Relaxed point defects in ZrNb2C2 (R-3m)

Each is one defect in a periodic cell, named by the atoms that it adds and removes. Nearby atoms may have rearranged, and its site needn't be the most stable one. Unless it was free, the lattice is the bulk crystal's, which may come from another functional.

One C vacancy (C35Nb36Zr18), relaxed in r2SCAN:
89
Lattice="-3.2133 3.7104 15.3416 -8.0333 -4.638 15.3416 -1.6067 -0.9276 30.6832" pbc="T T T"
Nb -3.214 -1.856 6.448
Nb -1.609 0.929 6.449
C -1.607 -0.928 7.671
Nb -3.214 -1.856 11.369
Nb -1.608 0.919 11.353
C -6.429 -3.712 12.512
C -4.82 -0.928 12.506
C -1.607 -0.928 12.506
C -3.214 1.857 12.509
Zr -4.828 -2.788 14
Zr -3.214 0.009 14.001
C -6.437 -1.873 15.342
C -3.213 -1.855 15.345
C -4.809 0.946 15.341
C -1.618 0.947 15.342
Zr -4.817 -0.928 16.697
Zr -1.609 -0.929 16.698
Zr -6.387 -3.687 16.757
Zr -3.213 1.81 16.758
C -4.836 -2.792 18.152
C -3.213 0.018 18.151
Nb -8.032 -4.637 19.319
Nb -3.213 -1.855 19.318
Nb -6.428 -1.846 19.331
Nb -4.828 0.926 19.33
Nb -6.426 -3.71 21.793
Nb -8.033 -0.926 21.792
Nb -4.819 -0.928 21.791
Nb -1.606 -0.927 21.793
Nb -3.213 1.853 21.791
C -8.034 -2.782 23.012
C -4.82 -2.783 23.012
C -6.426 -0.001 23.012
C -3.213 0.001 23.012
Nb -8.034 -4.639 24.232
Nb -6.426 -1.856 24.233
Nb -3.214 -1.856 24.232
Nb -4.821 0.928 24.233
Nb -6.427 -3.711 26.707
Nb -8.028 -0.921 26.694
Nb -4.828 -0.922 26.693
Nb -1.608 -0.928 26.706
Nb -3.221 1.858 26.695
C -6.427 0 27.847
C -8.049 -2.774 27.874
C -4.804 -2.774 27.873
C -3.212 -0.001 27.85
Zr -8.031 -4.637 29.326
Zr -9.601 -1.878 29.267
Zr -6.427 -1.858 29.327
Zr -3.253 -1.878 29.267
Zr -4.812 0.923 29.342
C -6.427 -3.711 30.679
C -8.054 -0.928 30.683
C -4.799 -0.927 30.683
C -3.202 1.835 30.683
Zr -8.041 -2.778 32.024
Zr -4.812 -2.778 32.025
Zr -6.426 0.003 32.039
Zr -3.252 0.022 32.1
C -8.033 -4.638 33.519
C -9.641 -1.854 33.516
C -6.426 -1.856 33.519
C -3.211 -1.854 33.513
C -4.804 0.919 33.492
Nb -9.632 -3.713 34.672
Nb -6.426 -3.71 34.655
Nb -8.026 -0.933 34.673
Nb -4.826 -0.934 34.672
Nb -8.032 -2.783 37.133
Nb -6.427 0.001 37.133
C -8.033 -4.638 38.354
C -9.64 -1.856 38.354
C -6.427 -1.855 38.354
C -4.819 0.927 38.354
Nb -9.64 -3.708 39.576
Nb -6.426 -3.71 39.576
Nb -8.034 -0.927 39.575
Nb -4.82 -0.929 39.574
Nb -8.025 -2.781 42.036
Nb -6.426 -0.009 42.035
C -9.64 -1.874 43.216
Zr -9.64 -3.665 44.608
Zr -8.036 -0.927 44.669
Zr -9.64 -1.864 47.366
C -9.64 -3.712 48.858
C -8.033 -0.927 48.861
Nb -11.245 -2.775 50.013
Nb -11.245 -2.784 54.917
